Relaxed structures: amorphous SiO2/HfO2 with an oxide layer of 50% Ba and 50% Ge

Each slab has the added oxide between SiO2 below and HfO2 above. Learned potentials melted, quenched and relaxed it. DFT then relaxed only its middle, for up to 12 steps.

A slab (Ba4Ge4Hf24O108Si24), relaxed in r2SCAN:
164
Lattice="10.5 0 0 0 10.5 0 0 0 29" pbc="T T F"
O 4.816 9.271 5.027
O 5.303 1.534 5.153
O 2.946 6.941 5.25
O 7.318 10.379 5.238
O 1.127 8.597 5.341
O 5.71 4.229 5.454
Si 5.718 0.02 5.6
O 1.994 0.681 5.67
O 5.503 6.865 5.734
Si 4.252 7.87 5.742
O 0.053 6.23 5.817
Si 1.434 7.113 5.936
O 9.991 10.393 5.944
Si 5.011 2.874 6.035
O 3.381 3.003 6.001
O 7.854 5.862 5.952
O 0.699 2.908 6.11
Si 8.499 0.38 6.25
O 8.59 2.023 6.227
Si 6.28 5.552 6.241
Si 1.025 9.971 6.169
Si 2.096 2.129 6.426
Si 9.253 5.872 6.785
Si 9.8 2.844 6.957
O 5.594 0.103 7.223
O 3.852 8.416 7.209
O 9.397 4.352 7.323
O 5.571 2.79 7.579
O 1.685 7.072 7.555
O 1.512 9.627 7.699
O 8.112 10.235 7.693
O 6.005 5.307 7.842
O 2.183 1.842 8.03
O 9.069 6.907 8.048
Si 2.499 8.381 8.091
O 10.091 1.973 8.294
Si 6.66 10.375 8.405
Si 5.738 3.947 8.718
Si 0.952 1.967 9.15
O 6.282 8.993 9.14
O 6.431 1.02 9.513
O 7.073 3.485 9.608
Si 9.179 7.625 9.554
O 3.012 8.32 9.596
O 9.439 9.255 9.592
O 4.462 3.708 9.653
O 0.822 0.632 10.088
O 0.899 3.264 10.128
O 0.013 7.092 10.345
O 8.807 1.327 10.438
Si 7.339 2.039 10.384
O 7.783 7.327 10.352
Si 9.801 0.041 10.528
O 3.618 5.771 10.606
Si 6.58 8.443 10.657
Si 3.595 7.349 10.79
Si 4.033 4.296 11.094
O 5.077 7.84 11.128
Ba 3.26 0.175 11.622
O 2.804 3.455 11.699
Si 1.201 3.774 11.668
Si 0.84 6.934 11.74
O 6.975 9.514 11.72
O 2.357 7.595 11.809
O 6.869 2.174 11.915
O 0.97 5.348 11.916
O 9.982 10.059 12.031
O 5.186 4.127 12.191
Si 5.7 2.733 12.922
O 0.503 2.997 12.858
O 0.154 7.718 12.976
O 4.658 1.546 13.171
Si 0.263 9.371 13.286
O 1.731 9.967 13.425
O 8.845 4.405 13.856
Ba 6.97 10.165 14.16
O 6.344 3.141 14.345
Ge 10.213 3.383 14.46
O 9.781 9.479 14.562
O 9.76 1.726 14.72
O 6.432 6.064 14.653
Ge 7.298 4.561 14.768
O 4.933 8.83 15.199
Ba 3.321 0.415 15.585
O 0.614 4.18 15.688
Ba 9.696 6.678 15.674
Ge 9.869 0.342 15.804
Hf 5.82 7.389 16.157
O 8.239 0.261 16.316
O 7.551 8.18 16.341
O 7.917 4.545 16.354
O 0.921 10.498 16.476
O 5.539 5.955 17.733
O 10.177 7.934 17.722
O 2.75 2.843 17.809
O 6.198 0.529 17.89
O 9.694 2.781 17.91
O 2.593 5.362 17.985
O 9.751 5.36 18.042
Hf 7.651 9.657 18.01
O 2.981 0.037 18.095
O 6.145 3.295 18.113
O 2.762 8.157 18.074
O 5.628 8.557 18.059
Hf 0.935 4.034 18.151
Hf 8.08 4.037 18.293
Hf 0.962 9.35 18.342
Hf 4.331 4.16 18.38
O 9.618 10.369 18.358
Ge 4.121 9.227 18.809
O 7.866 7.895 19.262
Hf 9.675 6.83 19.429
Hf 2.696 1.541 19.505
Hf 9.674 1.465 19.541
Hf 6.19 1.62 19.52
Hf 6.084 6.87 19.517
Hf 2.555 6.687 19.551
O 0.963 2.648 19.657
O 7.981 2.63 19.78
O 4.36 2.665 19.803
O 7.764 5.417 19.834
O 0.91 5.321 19.928
O 0.899 7.91 19.884
O 1.033 0.146 19.953
O 4.473 0.068 19.997
O 7.746 0.121 19.961
O 4.39 5.357 19.988
O 4.301 7.885 20.033
O 2.641 1.263 21.628
O 6.137 1.259 21.63
O 9.641 1.258 21.635
O 2.643 6.512 21.636
O 6.138 6.509 21.639
O 9.638 6.508 21.639
O 2.635 3.986 21.831
O 6.137 3.985 21.83
O 9.642 3.982 21.83
O 2.637 9.237 21.834
O 6.139 9.231 21.829
O 9.638 9.233 21.826
Hf 0.888 5.097 22.123
Hf 4.387 5.099 22.124
Hf 7.89 5.098 22.121
Hf 0.887 10.349 22.115
Hf 4.39 10.346 22.117
Hf 7.888 10.347 22.116
Hf 2.638 2.51 23.216
Hf 6.136 2.511 23.214
Hf 9.639 2.512 23.217
Hf 2.638 7.762 23.22
Hf 6.139 7.76 23.221
Hf 9.639 7.765 23.218
O 0.896 1.216 23.589
O 4.39 1.216 23.588
O 7.881 1.22 23.586
O 0.886 3.656 23.649
O 4.384 3.656 23.644
O 7.89 3.659 23.641
O 0.894 6.469 23.593
O 4.389 6.466 23.598
O 7.89 6.468 23.594
O 0.884 8.909 23.643
O 4.39 8.906 23.642
O 7.889 8.91 23.642

A slab (Ba4Ge4Hf24O108Si24), relaxed in r2SCAN:
164
Lattice="10.5 0 0 0 10.5 0 0 0 29" pbc="T T F"
O 3.835 1.949 5.099
O 5.42 7.312 5.098
O 4.566 9.791 5.181
O 4.214 4.76 5.346
O 7.179 9.641 5.259
O 2.009 0.063 5.533
O 2.869 7.014 5.637
O 0.617 8.298 5.59
O 9.753 10.49 5.591
Si 3.579 0.453 5.742
O 0.619 5.64 5.725
Si 5.799 8.831 5.664
Si 4.319 6.324 5.841
O 7.817 1.751 5.948
Si 3.627 3.347 5.945
Si 8.202 0.136 6.071
O 2.006 3.444 6.123
Si 0.658 9.84 6.087
O 9.778 3.491 6.233
Si 1.352 7.005 6.185
Si 0.667 4.243 6.555
Si 8.435 2.931 6.933
O 3.978 0.544 7.32
O 4.425 3.103 7.341
O 5.976 8.555 7.257
O 4.625 6.351 7.444
O 7.401 4.099 7.456
O 0.725 9.852 7.696
O 8.092 10.269 7.666
O 1.272 7.04 7.819
Si 4.677 1.736 8.179
O 0.771 4.534 8.154
O 8.822 2.155 8.3
Si 5.634 7.336 8.27
O 6.238 1.427 8.503
Si 7.788 0.97 8.714
O 6.863 6.361 8.72
Si 7.121 4.752 8.914
Si 1.004 5.946 8.962
O 2.453 9.048 9.341
Si 1.117 9.974 9.28
O 3.92 1.843 9.579
O 4.889 7.869 9.604
O 8.506 4.604 9.676
O 10.155 6.443 9.668
O 6.132 3.947 9.918
O 10.243 9.487 9.991
O 7.968 0.359 10.187
O 1.479 0.752 10.25
O 2.058 5.944 10.204
Si 3.709 8.76 10.293
Si 9.333 5.496 10.679
O 4.472 10.07 10.83
Si 4.303 1.181 10.999
Si 9.241 10.284 10.99
O 5.654 1.852 11.548
Si 6.41 3.317 11.465
O 3.146 7.882 11.54
O 10.208 4.506 11.59
O 8.537 6.576 11.616
O 7.975 2.976 11.746
Si 2.043 6.637 11.71
O 9.924 1.043 11.762
Si 1.466 1.09 11.922
O 3.123 1.487 12.042
O 0.573 7.321 12.086
O 8.878 9.132 12.058
Ge 9.713 2.923 12.296
Si 9.506 7.673 12.36
O 5.694 4.307 12.487
O 0.992 2.539 12.555
Ba 5.277 6.748 12.79
O 2.631 5.763 12.897
O 1.504 10.265 12.916
O 9.248 7.508 13.942
Ba 3.693 3.205 13.999
O 9.371 3.302 14.008
O 4.185 9.326 14.207
O 7.49 5.637 14.401
Ge 2.463 9.734 14.384
O 6.649 8.05 14.703
Ge 8.036 4.022 14.877
Si 7.963 7.129 14.891
O 6.583 3.028 15.005
Ba 0.928 5.942 15.108
O 1.502 8.479 15.089
O 2.325 0.655 15.46
O 7.378 0.313 15.715
Hf 5.566 9.479 15.773
O 2.752 4.415 15.951
O 4.955 0.958 16.055
Ba 10.063 10.157 16.126
Ge 6.546 1.754 16.24
O 8.64 7.32 16.31
O 8.785 4.249 16.411
O 3.991 9.121 16.976
Hf 3.156 0.867 17.343
O 4.263 2.676 17.676
O 1.411 6.222 17.747
O 6.504 9.09 17.654
O 1.776 2.375 17.785
O 6.927 2.557 17.771
Hf 2.999 4.246 17.874
O 6.706 5.935 17.949
O 3.958 6.127 17.882
O 1.757 9.7 17.942
Hf 2.827 7.838 18.129
Hf 7.954 7.699 18.183
Hf 8.09 4.416 18.305
O 9.52 8.829 18.429
O 9.969 0.885 18.749
O 4.359 0.59 19.033
O 9.05 6.18 18.95
O 9.836 3.923 19.118
Hf 0.579 2.362 19.388
Hf 5.513 2.457 19.377
Hf 0.435 5.841 19.434
Hf 5.322 6.066 19.417
Hf 5.618 9.59 19.462
Hf 0.444 9.736 19.461
O 4.438 4.259 19.563
O 4.254 7.967 19.555
O 1.745 4.289 19.804
O 1.459 7.744 19.845
O 6.925 4.086 19.92
O 6.846 7.78 19.937
O 6.726 0.748 19.962
O 1.706 0.777 20.046
O 0.436 2.489 21.576
O 5.681 2.505 21.575
O 0.44 5.992 21.577
O 5.684 5.995 21.575
O 0.433 9.498 21.57
O 5.683 9.492 21.567
O 2.96 2.499 21.774
O 8.21 2.498 21.769
O 2.963 5.996 21.77
O 8.215 5.993 21.764
O 2.96 9.498 21.763
O 8.207 9.494 21.774
Hf 1.845 0.747 22.056
Hf 7.097 0.747 22.056
Hf 1.847 4.247 22.062
Hf 7.094 4.247 22.059
Hf 1.847 7.747 22.054
Hf 7.096 7.742 22.056
Hf 4.431 2.498 23.16
Hf 9.681 2.494 23.158
Hf 4.432 5.997 23.16
Hf 9.68 5.993 23.157
Hf 4.431 9.496 23.151
Hf 9.683 9.494 23.155
O 0.474 0.742 23.53
O 5.723 0.748 23.523
O 0.474 4.242 23.532
O 5.725 4.25 23.534
O 0.474 7.749 23.524
O 5.724 7.747 23.527
O 3.284 0.745 23.582
O 8.534 0.747 23.583
O 8.533 4.247 23.586
O 3.283 4.25 23.591
O 8.534 7.74 23.583
O 3.284 7.75 23.581

A slab (Ba4Ge4Hf24O108Si24), relaxed in r2SCAN:
164
Lattice="10.5 0 0 0 10.5 0 0 0 29" pbc="T T F"
O 3.696 0.195 5.038
O 1.957 2.213 5.076
O 0.95 10.071 5.125
O 6.264 9.827 5.239
O 7.103 7.134 5.412
O 8.821 9.131 5.421
Si 2.177 0.62 5.499
O 6.562 4.452 5.506
O 9.173 5.46 5.502
O 1.336 4.87 5.593
O 0.394 7.495 5.753
Si 5.102 0.3 5.895
Si 2.313 3.588 5.942
O 3.919 3.954 5.851
Si 7.601 5.665 5.949
Si 7.304 8.705 5.867
Si 10.387 9.056 5.909
O 5.554 1.892 6.015
Si 0.138 5.901 6.103
Si 5.445 3.518 6.309
O 2.238 0.575 7.107
O 4.855 10.169 7.379
O 2.057 3.175 7.49
O 6.982 8.707 7.48
O 10.259 9.547 7.452
O 7.612 5.646 7.571
O 0.058 5.784 7.718
O 5.776 3.847 7.899
Si 1.889 1.726 8.175
Si 5.565 8.991 8.245
O 4.657 7.613 8.284
O 0.335 1.472 8.571
Si 6.919 4.729 8.703
Si 10.296 10.442 8.781
O 2.067 7.15 8.971
O 8.731 0.628 9.1
O 7.891 3.438 9.163
Si 0.684 6.266 9.155
O 2.794 1.514 9.463
Si 3.6 7.272 9.516
O 5.718 9.691 9.688
O 9.963 7.121 9.801
Si 8.389 2.036 9.898
O 6.52 5.688 9.9
O 0.109 9.582 10.119
O 1.156 5.088 10.211
O 3.998 5.822 10.156
O 9.777 2.512 10.637
O 3.725 8.457 10.664
Si 5.328 5.22 10.892
Si 9.84 8.328 10.885
Si 4.783 9.685 11.009
Si 2.803 1.64 11.058
O 7.287 1.645 11.06
O 5.388 3.628 11.114
O 2.88 3.269 11.361
O 8.334 8.736 11.38
O 3.978 0.564 11.453
Si 1.868 4.565 11.567
O 1.476 1.261 11.935
Ge 6.734 2.958 12.11
Ge 0.032 2.32 12.153
O 0.098 7.767 12.178
O 5.82 9.371 12.2
O 5.572 5.907 12.301
O 7.894 4.145 12.409
O 2.696 5.659 12.455
O 0.751 3.913 12.591
Si 7.343 9.018 12.655
O 9.549 1.895 13.463
O 7.114 7.63 13.549
O 5.885 2.448 13.6
Si 5.894 6.569 13.704
O 2.119 7.955 13.721
Si 2.982 6.608 13.782
Si 0.474 7.977 13.753
O 7.897 10.04 13.755
O 4.46 7.271 14.034
O 0.13 9.492 14.143
Ba 3.21 3.127 14.401
Ba 8.916 4.593 14.548
O 10.471 6.728 14.646
Hf 9.419 0.392 14.876
O 2.681 5.596 15.001
O 6.256 5.629 14.951
Ge 6.159 1.841 15.288
O 5.2 0.419 15.37
O 0.664 1.327 15.556
O 7.846 1.652 15.818
Ba 2.75 10.096 15.873
O 5.212 3.118 16.16
Ba 6.738 8.983 16.183
O 0.365 4.074 16.391
Hf 1.229 6.032 16.471
O 1.49 8.013 16.496
O 9.257 9.649 16.513
Ge 0.84 2.466 16.881
O 2.591 2.483 16.9
Hf 5.966 5.038 16.938
O 7.704 4.24 17.09
O 6.148 6.891 17.718
Hf 10.473 8.612 17.68
O 2.554 5.818 17.821
O 10.128 6.581 17.812
O 10.107 1.8 18.032
O 3.905 0.488 18.059
Hf 4.154 2.559 18.344
Hf 8.243 2.726 18.29
O 6.354 1.969 18.434
O 4.897 4.476 18.482
O 1.399 9.857 18.512
O 6.964 9.356 18.706
O 2.777 3.44 19.442
O 9.105 4.057 19.408
O 9.673 9.027 19.447
Hf 6.228 7.644 19.565
Hf 6.255 0.375 19.721
Hf 10.163 0.362 19.75
Hf 3.074 5.35 19.661
Hf 9.765 5.847 19.719
Hf 3.056 10.358 19.729
O 8.262 1.258 20.04
O 4.797 9.268 19.995
O 4.513 1.443 20.232
O 1.207 6.302 20.195
O 4.63 6.608 20.216
O 8.061 6.817 20.175
O 1.381 1.14 20.303
O 2.935 0.115 21.87
O 6.439 0.115 21.87
O 9.938 0.115 21.871
O 2.942 5.366 21.87
O 6.444 5.365 21.866
O 9.939 5.364 21.869
O 2.943 2.643 22.07
O 6.445 2.644 22.067
O 9.943 2.643 22.068
O 2.942 7.894 22.064
O 6.441 7.893 22.061
O 9.942 7.893 22.064
Hf 4.691 6.781 22.35
Hf 8.192 6.781 22.349
Hf 1.191 1.531 22.356
Hf 4.695 1.533 22.354
Hf 8.192 1.53 22.356
Hf 1.192 6.782 22.351
Hf 2.943 4.117 23.456
Hf 6.445 4.12 23.454
Hf 9.942 4.117 23.456
Hf 2.941 9.368 23.454
Hf 6.44 9.366 23.453
Hf 9.94 9.367 23.454
O 1.189 0.163 23.828
O 4.689 0.164 23.826
O 8.19 0.164 23.831
O 1.193 5.412 23.825
O 4.695 5.413 23.823
O 8.192 5.416 23.827
O 1.192 2.971 23.884
O 4.696 2.973 23.881
O 8.193 2.974 23.881
O 1.191 8.222 23.877
O 4.692 8.221 23.877
O 8.189 8.223 23.873

A slab (Ba4Ge4Hf24O108Si24), relaxed in r2SCAN:
164
Lattice="10.5 0 0 0 10.5 0 0 0 29" pbc="T T F"
O 6.327 1.685 5.132
O 8.274 3.358 5.051
O 5.627 4.313 5.366
O 10.084 5.055 5.46
O 4.597 10.316 5.492
O 1.891 0.118 5.591
Si 6.782 3.162 5.623
O 0.167 2.249 5.765
Si 9.652 3.538 5.907
O 1.067 7.062 5.913
O 9.02 7.674 5.932
O 9.786 10.264 5.892
O 7.184 9.766 5.995
Si 5.993 0.391 6.06
O 3.271 8.268 6.132
O 3.303 5.57 6.207
Si 3.222 9.884 6.213
Si 0.534 0.724 6.295
Si 10.114 6.482 6.27
Si 8.67 9.215 6.423
Si 4.653 4.762 6.632
Si 2.508 6.942 6.624
O 6.888 3.154 7.251
O 4.352 3.371 7.468
O 9.363 3.619 7.49
O 5.704 0.952 7.584
O 5.41 5.811 7.598
O 3.261 10.345 7.764
O 0.81 0.624 7.924
O 9.987 6.098 7.862
O 8.748 9.251 8.044
Si 5.638 2.513 8.057
O 2.224 7.022 8.217
Si 9.175 4.836 8.529
O 6.569 7.898 8.542
Si 2.168 0.381 8.814
O 7.698 5.417 8.793
Si 6.348 6.304 8.798
Si 7.712 8.841 9.221
O 2.636 1.729 9.502
O 5.784 2.756 9.649
Si 1.985 6.712 9.743
O 9.84 4.401 9.945
O 1.874 5.125 9.983
O 1.894 9.773 9.961
O 7.015 10.031 10.059
O 5.834 6.232 10.332
O 8.62 8.04 10.293
O 3.304 7.297 10.425
O 0.642 7.352 10.38
Si 0.689 4.43 10.84
Si 2.501 2.014 11.079
Si 9.917 7.986 11.211
O 4.696 9.429 11.209
Si 5.659 2.808 11.303
O 1.245 2.986 11.259
Si 6.166 10.116 11.469
O 3.978 2.295 11.555
Si 1.575 9.805 11.55
Si 3.831 8.152 11.66
O 10.485 9.472 11.72
O 6.066 1.189 11.83
O 4.925 4.351 11.848
Si 5.569 5.827 11.878
O 7.128 3.368 11.973
O 1.961 0.784 12.052
O 0.486 5.137 12.253
O 2.479 8.738 12.395
O 9.516 7.213 12.542
O 4.644 7.068 12.561
O 6.865 9.274 12.659
O 6.781 5.924 12.954
Si 10.158 5.954 13.372
Ba 8.804 0.364 13.631
Ge 7.425 4.138 13.558
O 8.928 5.057 13.944
Ba 3.916 2.529 14.101
O 8.142 2.67 14.42
Hf 6.646 7.897 14.362
O 0.529 6.436 14.596
O 6.085 3.981 14.803
O 8.259 8.642 15.115
O 5.176 8.984 15.12
O 1.577 2.62 15.304
O 3.196 4.951 15.332
O 0.051 0.131 15.657
O 5.47 1.463 15.66
O 6.305 6.467 15.724
Ba 2.416 7.63 15.777
O 2.88 0.161 15.972
Ge 1.372 1.079 16.232
Hf 7.193 2.485 16.182
Ge 2.153 3.939 16.399
Hf 5.061 5.06 16.373
O 7.805 0.635 16.471
Ba 9.206 6.07 16.466
Hf 4.791 10.357 16.516
Hf 9.1 9.725 17.017
O 3.586 3.292 17.179
O 0.243 8.291 17.24
O 8.407 3.576 17.395
O 0.953 4.688 17.361
O 5.949 3.718 17.609
O 4.071 6.209 17.65
O 1.26 1.835 17.784
O 8.054 8.21 17.83
O 4.48 8.895 18.011
O 4.782 0.919 18.377
O 9.716 0.205 18.641
Ge 0.745 8.276 18.935
Hf 4.267 2.799 19.04
O 1.691 9.806 18.963
Hf 7.583 4.18 19.096
O 6.521 5.923 19.108
O 9.152 5.619 19.219
O 1.347 6.659 19.155
Hf 4.707 7.224 19.209
Hf 0.824 4.77 19.448
Hf 0.651 1.191 19.541
Hf 8 7.357 19.547
Hf 3.693 10.131 19.587
O 2.635 3.871 19.759
O 10.089 3.055 19.907
O 2.812 1.372 19.952
O 6.104 3.104 20.005
O 6.229 8.318 20.022
O 9.81 8.294 19.994
O 3.175 8.209 20.074
O 0.988 4.612 21.634
O 4.489 4.616 21.636
O 7.98 4.617 21.637
O 0.988 9.861 21.63
O 4.489 9.865 21.631
O 7.979 9.865 21.631
O 0.991 2.086 21.825
O 4.493 2.088 21.831
O 7.991 2.089 21.829
O 0.99 7.335 21.827
O 4.491 7.337 21.831
O 7.989 7.338 21.829
Hf 2.741 3.201 22.116
Hf 6.24 3.206 22.12
Hf 9.741 3.201 22.117
Hf 9.741 8.449 22.113
Hf 2.742 8.45 22.114
Hf 6.24 8.455 22.117
Hf 0.991 0.614 23.212
Hf 4.492 0.615 23.216
Hf 7.99 0.616 23.215
Hf 0.991 5.864 23.217
Hf 4.492 5.865 23.221
Hf 7.989 5.867 23.22
O 2.74 1.76 23.643
O 6.242 1.763 23.643
O 9.742 1.761 23.642
O 2.741 4.57 23.59
O 6.238 4.572 23.598
O 9.739 4.571 23.588
O 2.74 7.012 23.644
O 6.242 7.014 23.645
O 9.741 7.012 23.643
O 2.74 9.819 23.585
O 6.239 9.821 23.593
O 9.738 9.82 23.582

A slab (Ba4Ge4Hf24O108Si24), relaxed in r2SCAN:
164
Lattice="10.5 0 0 0 10.5 0 0 0 30" pbc="T T F"
O 10.432 10.447 5.328
O 2.629 0.649 5.429
O 0.204 5.222 5.426
O 2.8 4.302 5.546
O 7.85 9.579 5.452
O 0.784 2.546 5.607
O 8.093 5.905 5.617
O 5.471 4.987 5.658
O 6.049 7.687 5.811
O 9.876 7.841 5.78
O 5.212 10.276 5.825
Si 1.084 0.961 5.91
Si 1.238 4.073 6.008
Si 9.383 9.387 6.021
O 4.524 2.376 6.142
Si 6.55 6.152 6.124
Si 9.622 6.257 6.127
Si 4.257 4.004 6.241
Si 6.425 9.243 6.209
Si 4.026 0.804 6.298
O 1.032 0.646 7.498
O 1.184 4.244 7.619
O 9.28 9.691 7.627
O 6.723 6.075 7.719
O 9.85 6.064 7.745
O 3.598 0.367 7.831
O 4.113 4.438 7.799
O 6.734 9.429 7.811
O 7.815 4.034 8.518
Si 2.177 0.593 8.62
Si 0.467 5.274 8.639
Si 8.024 10.09 8.575
O 7.815 1.216 8.665
O 5.628 2.714 8.945
Si 7.184 5.447 9.078
Si 7.339 2.655 9.231
Si 4.7 4.025 9.227
O 1.678 6.159 9.209
O 2.281 1.863 9.599
O 2.003 9.789 9.676
O 10.081 4.598 9.809
O 5.808 5.047 9.868
O 7.981 6.54 9.974
O 8.068 9.322 9.962
O 3.634 3.725 10.339
O 8.215 2.805 10.623
Ba 4.603 0.113 10.723
Si 7.582 7.945 10.699
O 5.962 8.039 10.735
Si 2.129 6.24 10.784
O 3.678 6.72 10.916
Si 2.146 3.035 11.01
Si 9.668 3.574 11.008
Si 1.417 9.206 11.121
O 0.472 2.635 11.177
O 1.297 7.597 11.219
O 1.81 4.784 11.428
O 10.44 9.821 11.38
Si 4.991 7.16 11.79
O 8.346 8.149 12.111
O 6.164 0.982 12.252
O 2.836 2.295 12.268
O 2.443 9.74 12.315
O 9.285 4.339 12.388
O 5.776 6.045 12.522
Ba 5.129 3.604 12.648
Si 9.452 9.306 12.575
O 4.583 8.428 12.764
O 8.562 0.063 13.135
Si 7.183 0.926 13.48
Si 3.263 8.915 13.572
O 7.538 2.514 13.725
O 10.274 8.644 13.746
Ge 8.601 3.891 13.936
O 2.335 7.649 13.919
Ba 1.567 1.343 14.421
O 7.556 5.24 14.392
O 6.541 0.273 14.824
O 3.68 9.907 14.759
O 4.639 4.883 14.877
Ge 0.96 7.631 15.038
Ba 7.796 8.215 15.002
O 9.747 3.499 15.136
O 10.088 6.502 15.23
O 4.114 2.005 15.57
O 1.773 3.715 15.585
Ge 6.238 5.168 15.555
O 1.004 9.225 15.816
Hf 3.602 3.785 16.164
Hf 5.015 0.31 16.255
Hf 0.26 4.886 16.302
O 1.84 6.511 16.256
O 6.207 6.703 16.351
O 6.468 3.707 16.455
O 9.005 9.773 16.759
Si 0.083 9.558 17.109
O 6.037 9.234 17.262
O 0.684 0.464 17.655
O 6.278 1.326 17.689
O 3.833 4.763 17.846
O 3.75 0.651 17.942
O 9.295 4.456 17.877
O 2.939 8.501 17.982
Hf 7.552 3.365 18.096
O 1.251 4.911 18.05
O 0.152 8.212 18.055
Hf 2.562 6.546 18.215
Hf 6.092 7.312 18.304
Hf 7.675 10.328 18.309
O 8.772 1.759 18.535
O 6.641 5.378 18.683
O 7.778 8.187 18.914
Ge 3.018 9.888 18.991
O 4.409 6.678 19.25
Hf 0.028 1.147 19.456
Hf 5.102 1.355 19.645
Hf 0.006 4.857 19.611
O 6.398 3.086 19.675
Hf 4.942 4.593 19.668
O 9.296 10.058 19.731
Hf 9.679 8.065 19.77
O 1.356 6.522 19.906
O 1.543 10.178 19.95
O 6.751 0.07 20.036
O 3.871 2.928 19.993
O 0.746 2.974 19.984
O 9.113 6.234 20.216
O 4.204 10.108 20.227
O 5.698 8.154 21.536
O 5.47 5.104 21.552
O 0.227 8.272 21.624
O 0.225 1.117 21.654
O 0.38 4.806 21.681
O 2.786 8.312 21.714
O 5.598 1.347 21.771
O 2.863 4.85 21.773
O 2.803 1.194 21.859
Hf 1.963 3.058 22.001
Hf 1.756 6.513 22.019
Hf 6.79 10.007 22.007
O 8.058 4.551 22.063
Hf 1.675 10.009 22.083
Hf 6.999 6.377 22.19
O 8.034 8.403 22.234
O 8.109 0.919 22.659
Hf 6.91 2.856 23.149
Hf 4.273 8.285 23.128
Hf 9.637 4.737 23.247
Hf 4.393 4.986 23.282
Hf 9.695 8.078 23.285
Hf 4.325 1.099 23.38
Hf 9.87 1.399 23.38
O 0.634 3.062 23.526
O 3.549 3.063 23.451
O 0.443 6.489 23.589
O 3.13 6.603 23.617
O 5.622 6.815 23.564
O 5.568 9.822 23.576
O 8.503 6.429 23.707
O 3.019 9.946 23.69
O 0.041 9.973 23.733
O 8.721 3.009 24.089
O 6.081 4.342 24.068
O 5.851 1.789 24.388

A slab (Ba4Ge4Hf24O108Si24), relaxed in r2SCAN:
164
Lattice="10.5 0 0 0 10.5 0 0 0 30" pbc="T T F"
O 8.019 7.15 5.487
O 6.321 9.27 5.592
O 5.318 6.712 5.738
O 8.17 0.663 5.942
O 4.869 4.063 5.879
O 5.598 1.404 6.114
O 0.346 6.641 6.134
Si 6.573 7.713 6.065
O 3.066 2.214 6.292
Si 6.651 0.181 6.379
O 2.818 5.676 6.385
O 0.367 1.914 6.53
Si 4.449 5.534 6.479
Si 9.285 6.987 6.525
Si 4.62 2.615 6.612
O 8.524 3.012 6.711
Si 9.27 1.555 6.807
O 1.88 10.378 6.857
Si 1.857 1.486 7.089
Si 1.638 6.504 7.136
O 9.398 8.479 7.177
O 8.886 5.684 7.407
O 2.342 7.92 7.455
O 6.735 7.722 7.684
Si 8.494 4.187 7.824
O 6.513 10.289 7.977
O 9.37 0.597 8.13
O 4.791 5.529 8.074
Si 1.972 9.331 8.09
O 4.869 2.918 8.213
Si 9.541 9.507 8.433
O 7.057 4.287 8.524
O 1.124 5.967 8.602
O 2.27 1.735 8.677
Si 6.81 8.898 8.794
O 9.59 3.572 8.852
Si 5.484 4.293 8.869
O 0.569 9.319 8.927
O 3.149 9.835 9.082
O 8.358 8.949 9.409
Si 3.002 0.784 9.798
O 5.915 9.184 10.12
Si 1.163 5.65 10.238
O 4.522 1.073 10.257
Si 9.621 3.601 10.444
O 5.22 4.3 10.418
O 2.126 4.403 10.694
O 10.416 2.271 10.84
O 10.185 5.116 10.751
Si 5.712 0.158 10.885
O 7.078 1.067 10.877
O 8.14 3.535 11.049
O 2.042 0.728 11.08
O 1.467 6.917 11.242
Si 0.842 1.444 11.889
Si 7.509 2.283 11.889
Si 5.282 4.119 12.017
Si 2.298 3.954 12.296
O 5.331 10.357 12.417
O 6.18 2.908 12.536
O 5.844 5.541 12.533
Ba 8.731 7.257 12.473
O 3.845 3.714 12.564
O 0.056 0.296 12.696
O 3.675 7.115 12.671
O 1.494 2.644 12.77
Si 2.092 6.769 12.813
O 6.186 7.994 12.973
O 8.532 1.985 13.067
O 1.847 5.207 13.179
O 7.815 9.917 13.238
Si 5.142 6.792 13.314
Si 6.233 9.563 13.527
Ge 9.164 0.488 13.81
O 1.374 7.588 13.987
O 9.621 5.732 14.31
O 9.417 8.432 14.648
O 5.086 6.525 14.849
O 5.715 9.692 15.003
Ge 10.426 7.083 15.07
O 9.43 0.795 15.432
O 5.515 4.162 16.075
Ba 8.62 4.204 16.266
Ge 5.319 5.903 16.526
Ba 7.952 9.455 16.525
Ba 3.629 9.37 16.551
O 0.197 6.796 16.749
O 3.899 1.657 16.857
O 6.944 1.866 16.887
Ge 5.356 2.596 16.865
O 6.942 6.485 16.884
O 3.828 6.653 17.011
O 9.003 2.787 18.642
O 8.821 8.039 18.623
O 1.987 8.083 18.598
O 1.894 0.272 18.682
O 8.891 0.277 18.737
O 1.798 2.767 18.738
O 5.339 2.861 18.658
O 5.385 5.498 18.744
O 8.897 5.497 18.684
O 5.405 8.08 18.677
O 5.405 0.313 18.766
O 1.88 5.563 18.833
Hf 0.19 6.846 18.835
Hf 3.535 1.6 19.036
Hf 7.21 1.575 19.031
Hf 7.143 6.82 19.011
Hf 3.598 6.806 19.063
Hf 0.152 1.601 19.163
Hf 1.912 9.4 20.223
Hf 5.405 9.426 20.249
Hf 1.859 4.185 20.274
Hf 5.376 4.202 20.291
Hf 8.922 4.209 20.25
O 0.158 8.285 20.343
Hf 8.888 9.372 20.25
O 7.145 3.052 20.404
O 3.639 3.049 20.462
O 3.647 8.303 20.505
O 7.149 8.288 20.498
O 0.117 3.012 20.594
O 0.155 0.305 20.705
O 3.608 0.331 20.677
O 7.171 0.321 20.691
O 3.672 5.549 20.726
O 0.099 5.57 20.66
O 7.146 5.566 20.686
O 1.893 4.418 22.383
O 5.388 4.42 22.386
O 8.898 4.422 22.385
O 1.888 9.67 22.378
O 5.398 9.671 22.379
O 8.892 9.672 22.378
O 1.897 1.698 22.566
O 5.391 1.699 22.571
O 8.894 1.698 22.572
O 1.894 6.944 22.576
O 5.393 6.946 22.573
O 8.891 6.947 22.574
Hf 0.144 0.579 22.858
Hf 3.643 0.58 22.857
Hf 7.142 0.581 22.86
Hf 0.142 5.828 22.868
Hf 3.643 5.827 22.868
Hf 7.142 5.83 22.865
Hf 1.895 3.162 23.964
Hf 5.392 3.163 23.966
Hf 8.896 3.163 23.965
Hf 1.893 8.414 23.963
Hf 5.394 8.415 23.962
Hf 8.893 8.418 23.963
O 0.147 4.456 24.343
O 3.638 4.454 24.342
O 7.143 4.457 24.336
O 0.142 9.708 24.333
O 3.64 9.704 24.325
O 7.145 9.71 24.334
O 0.146 2.013 24.385
O 3.642 2.01 24.392
O 7.142 2.016 24.387
O 0.141 7.266 24.391
O 3.645 7.264 24.394
O 7.141 7.267 24.392
